Relaxed surfaces of PrNi2Bi2 (P4/nmm)

Miller indices refer to the conventional cell with roughly a = 4.7 Å, c = 10.3 Å. A slab's termination, or an adsorbate's site, needn't be the most stable one. Unless it was free, the lattice is the bulk crystal's, which may come from another functional.

A (100) slab (8 Bi, 8 Ni and 4 Pr atoms), relaxed in RPBE with the first 10 atoms held:
20
Lattice="4.7107 0 0 0 10.348 0 0 0 22.626" pbc="T T F"
Ni 3.533 0 10.135
Bi 1.178 1.291 10.135
Ni 1.178 3.879 10.135
Bi 3.533 5.174 10.135
Pr 1.178 7.962 10.135
Ni 1.178 0 12.491
Pr 3.533 2.386 12.491
Bi 1.178 5.174 12.491
Ni 3.533 6.469 12.491
Bi 3.533 9.057 12.491
Bi 1.178 5.065 7.466
Bi 3.533 9.005 7.634
Ni 3.533 6.346 7.864
Ni 1.178 10.088 8.125
Pr 3.533 2.5 8.162
Ni 3.533 0.26 14.501
Pr 1.178 7.848 14.464
Ni 1.178 4.002 14.762
Bi 1.178 1.343 14.992
Bi 3.533 5.283 15.16

A (100) slab (8 Bi, 8 Ni and 4 Pr atoms), relaxed in RPBE with the first 10 atoms held:
20
Lattice="4.7107 0 0 0 10.348 0 0 0 22.626" pbc="T T F"
Bi 1.178 5.065 6.216
Bi 3.533 9.005 6.384
Ni 3.533 6.346 6.614
Pr 3.533 2.5 6.912
Ni 1.178 10.088 6.875
Ni 3.533 0 8.885
Bi 1.178 1.291 8.885
Ni 1.178 3.879 8.885
Bi 3.533 5.174 8.885
Pr 1.178 7.962 8.885
Bi 3.533 8.948 11.074
Bi 1.178 5.115 11.282
Pr 3.533 2.456 11.405
Ni 1.178 10.322 11.498
Ni 3.533 6.357 11.601
Ni 3.533 0.188 13.109
Pr 1.178 7.83 13.205
Ni 1.178 3.925 13.57
Bi 1.178 1.272 13.867
Bi 3.533 5.188 14.083

A (100) slab with H added as an adsorbate (16 Bi, 1 H, 16 Ni and 8 Pr atoms), relaxed in RPBE with the first 20 atoms held:
41
Lattice="9.4213 0 0 0 10.348 0 0 0 22.626" pbc="T T F"
Bi 1.178 5.065 6.216
Bi 5.888 5.065 6.216
Bi 3.533 9.005 6.384
Bi 8.244 9.005 6.384
Ni 3.533 6.346 6.614
Ni 8.244 6.346 6.614
Pr 3.533 2.5 6.912
Pr 8.244 2.5 6.912
Ni 1.178 10.088 6.875
Ni 5.888 10.088 6.875
Ni 3.533 0 8.885
Ni 8.244 0 8.885
Bi 1.178 1.291 8.885
Bi 5.888 1.291 8.885
Ni 1.178 3.879 8.885
Ni 5.888 3.879 8.885
Bi 3.533 5.174 8.885
Bi 8.244 5.174 8.885
Pr 1.178 7.962 8.885
Pr 5.888 7.962 8.885
Bi 3.533 8.993 11.028
Bi 8.244 8.909 11.114
Bi 1.187 5.145 11.277
Bi 5.878 5.145 11.277
Pr 3.533 2.357 11.438
Pr 8.244 2.458 11.388
Ni 8.244 6.313 11.534
Ni 3.533 6.383 11.534
Ni 1.16 10.32 11.455
Ni 5.906 10.32 11.455
Ni 8.244 0.212 13.088
Pr 1.41 7.898 13.291
Pr 5.656 7.899 13.291
Ni 3.533 10.189 13.359
Ni 1.172 3.887 13.523
Ni 5.894 3.887 13.523
Bi 1.207 1.254 13.816
Bi 5.859 1.253 13.816
Bi 3.533 5.106 14.025
Bi 8.244 5.157 14.015
H 3.533 8.808 14.216

A (100) slab with H added as an adsorbate (16 Bi, 1 H, 16 Ni and 8 Pr atoms), relaxed in RPBE with the first 20 atoms held:
41
Lattice="9.4213 0 0 0 10.348 0 0 0 22.626" pbc="T T F"
Bi 1.178 5.065 6.216
Bi 5.888 5.065 6.216
Bi 3.533 9.005 6.384
Bi 8.244 9.005 6.384
Ni 3.533 6.346 6.614
Ni 8.244 6.346 6.614
Pr 3.533 2.5 6.912
Pr 8.244 2.5 6.912
Ni 1.178 10.088 6.875
Ni 5.888 10.088 6.875
Ni 3.533 0 8.885
Ni 8.244 0 8.885
Bi 1.178 1.291 8.885
Bi 5.888 1.291 8.885
Ni 1.178 3.879 8.885
Ni 5.888 3.879 8.885
Bi 3.533 5.174 8.885
Bi 8.244 5.174 8.885
Pr 1.178 7.962 8.885
Pr 5.888 7.962 8.885
Bi 3.531 8.952 11.067
Bi 8.246 8.952 11.066
Bi 1.178 5.089 11.313
Bi 5.888 5.118 11.282
Pr 3.521 2.449 11.416
Pr 8.256 2.449 11.417
Ni 1.178 10.307 11.487
Ni 5.888 10.314 11.496
Ni 3.538 6.363 11.594
Ni 8.239 6.363 11.593
Ni 3.534 0.171 13.114
Ni 8.242 0.17 13.113
Pr 1.177 7.836 13.203
Pr 5.889 7.853 13.204
Ni 5.889 3.884 13.553
Ni 1.178 3.872 13.651
Bi 1.177 1.182 13.913
Bi 5.888 1.24 13.872
Bi 3.565 5.161 14.065
Bi 8.212 5.161 14.065
H 1.185 3.846 15.139

A (100) slab (16 Bi, 16 Ni and 8 Pr atoms), relaxed in RPBE with the first 20 atoms held:
40
Lattice="9.4213 0 0 0 10.348 0 0 0 22.626" pbc="T T F"
Bi 1.178 5.065 6.216
Bi 5.888 5.065 6.216
Bi 3.533 9.005 6.384
Bi 8.244 9.005 6.384
Ni 3.533 6.346 6.614
Ni 8.244 6.346 6.614
Pr 3.533 2.5 6.912
Pr 8.244 2.5 6.912
Ni 1.178 10.088 6.875
Ni 5.888 10.088 6.875
Ni 3.533 0 8.885
Ni 8.244 0 8.885
Bi 1.178 1.291 8.885
Bi 5.888 1.291 8.885
Ni 1.178 3.879 8.885
Ni 5.888 3.879 8.885
Bi 3.533 5.174 8.885
Bi 8.244 5.174 8.885
Pr 1.178 7.962 8.885
Pr 5.888 7.962 8.885
Bi 3.533 8.95 11.07
Bi 8.244 8.954 11.07
Bi 1.177 5.126 11.276
Bi 5.889 5.126 11.276
Pr 8.244 2.447 11.406
Pr 3.533 2.45 11.405
Ni 1.18 10.319 11.503
Ni 5.886 10.319 11.503
Ni 3.533 6.365 11.623
Ni 8.244 6.368 11.619
Ni 3.533 0.179 13.114
Ni 8.244 0.175 13.119
Pr 1.176 7.832 13.208
Pr 5.89 7.832 13.208
Ni 1.177 3.905 13.549
Ni 5.889 3.905 13.549
Bi 1.178 1.257 13.876
Bi 5.888 1.257 13.876
Bi 3.533 5.157 14.085
Bi 8.244 5.159 14.084
